Relaxed structures: Ge0.90625Sn0.09375/Zn0.8125Cd0.1875Se on Ge(110)

Each layer is strained to the substrate's lattice, and an alloy is one quasirandom cell.

A superlattice of the two layers (Cd6Ge58Se32Sn6Zn26), relaxed in r2SCAN:
128
Lattice="7.9903 0 0 0 11.3 0 0 0 32.7823" pbc="T T T"
Ge 1.974 4.303 0.941
Ge 5.983 9.941 0.942
Ge 1.981 9.9 0.989
Ge 5.977 4.433 1.091
Ge 3.932 5.742 1.142
Ge 0.004 0.003 1.153
Ge 3.964 0.009 1.191
Ge 0.027 5.736 1.164
Ge 0 1.647 2.984
Ge 1.981 3.05 3.034
Ge 5.977 8.59 2.975
Ge 3.973 1.633 3.052
Ge 5.987 3.015 3.059
Ge 3.951 7.239 3.059
Ge 0.016 7.252 3.091
Ge 1.985 8.697 3.103
Ge 0.04 0.346 5.044
Ge 4.008 5.714 4.973
Ge 1.968 10.214 5.012
Ge 3.931 0.307 5.101
Ge 6.003 4.33 5.103
Ge 1.97 4.379 5.1
Ge 7.958 5.801 5.096
Sn 6 10.072 5.098
Sn 4.053 7.13 7.127
Sn 1.913 8.768 7.142
Ge 0.005 1.62 7.152
Ge 3.974 1.618 7.171
Ge 1.99 3.039 7.178
Ge 5.984 3.019 7.187
Ge 7.93 7.142 7.161
Ge 6.078 8.664 7.258
Ge 4.007 0.213 9.201
Ge 7.977 0.233 9.206
Ge 1.974 4.386 9.223
Ge 6.003 4.383 9.242
Ge 0 5.804 9.205
Ge 6.008 10.08 9.232
Ge 3.981 5.732 9.279
Ge 1.984 10.157 9.309
Ge 3.999 1.639 11.197
Ge 7.986 1.622 11.206
Ge 1.977 3.012 11.236
Ge 6.011 3.002 11.246
Ge 0.013 7.216 11.214
Ge 3.976 7.219 11.201
Ge 5.993 8.589 11.173
Ge 1.991 8.671 11.25
Ge 0.061 0.309 13.236
Ge 3.932 0.303 13.226
Ge 6.004 4.406 13.242
Ge 4.005 5.79 13.173
Ge 1.99 10.178 13.191
Ge 1.987 4.42 13.265
Ge 7.979 5.85 13.268
Sn 5.998 10.066 13.31
Ge 2.004 2.904 15.237
Ge 5.997 2.867 15.184
Sn 1.958 8.619 15.259
Ge 0.022 1.493 15.375
Ge 3.984 1.485 15.358
Ge 7.954 7.025 15.423
Ge 6.065 8.497 15.373
Sn 4.057 6.934 15.483
Zn 4.026 0.018 17.269
Zn 7.983 0.055 17.314
Zn 0.01 5.577 17.32
Se 6.053 4.041 17.394
Se 1.964 4.067 17.46
Zn 4.012 5.411 17.481
Se 6.029 9.827 17.46
Se 1.992 9.925 17.543
Se 4.022 1.323 19.356
Zn 6.072 2.61 19.392
Se 0.024 6.857 19.424
Se 4.005 6.985 19.355
Zn 1.97 8.307 19.404
Zn 6.051 8.301 19.424
Se 0.01 1.161 19.516
Zn 1.961 2.603 19.456
Se 6.093 4.085 21.318
Se 1.9 3.957 21.506
Zn 0.036 5.527 21.486
Cd 3.957 5.554 21.529
Se 1.922 9.548 21.502
Se 6.097 9.579 21.509
Zn 0.03 11.058 21.524
Cd 3.997 11.116 21.483
Cd 6.042 2.698 23.52
Se 0.1 1.098 23.567
Zn 1.962 2.656 23.583
Se 0.004 6.84 23.572
Zn 1.964 8.297 23.597
Zn 6.033 8.301 23.594
Se 3.906 1.226 23.667
Se 3.999 6.968 23.704
Se 1.982 4.07 25.59
Zn 0.023 5.515 25.632
Zn 3.969 5.498 25.646
Se 1.985 9.698 25.606
Se 6.007 9.726 25.589
Zn 0.017 11.115 25.634
Zn 3.979 11.103 25.633
Se 6.003 4.162 25.677
Se 0.003 1.194 27.649
Se 3.995 1.311 27.553
Zn 6.03 2.646 27.573
Zn 1.961 2.658 27.591
Se 3.988 6.981 27.567
Zn 1.968 8.313 27.599
Zn 6.028 8.305 27.578
Se 0.017 6.874 27.654
Se 6.092 4.028 29.558
Se 6.092 9.597 29.646
Se 1.892 3.935 29.678
Zn 0.021 5.485 29.687
Cd 3.965 5.502 29.719
Se 1.914 9.582 29.666
Zn 0.019 11.077 29.672
Cd 3.997 11.134 29.712
Se 0.074 1.16 31.738
Se 7.981 6.927 31.751
Se 3.991 7.062 31.842
Zn 6.036 8.478 31.83
Se 3.897 1.311 31.885
Zn 1.924 2.787 31.862
Cd 6.045 2.86 31.9
Zn 1.944 8.464 31.852
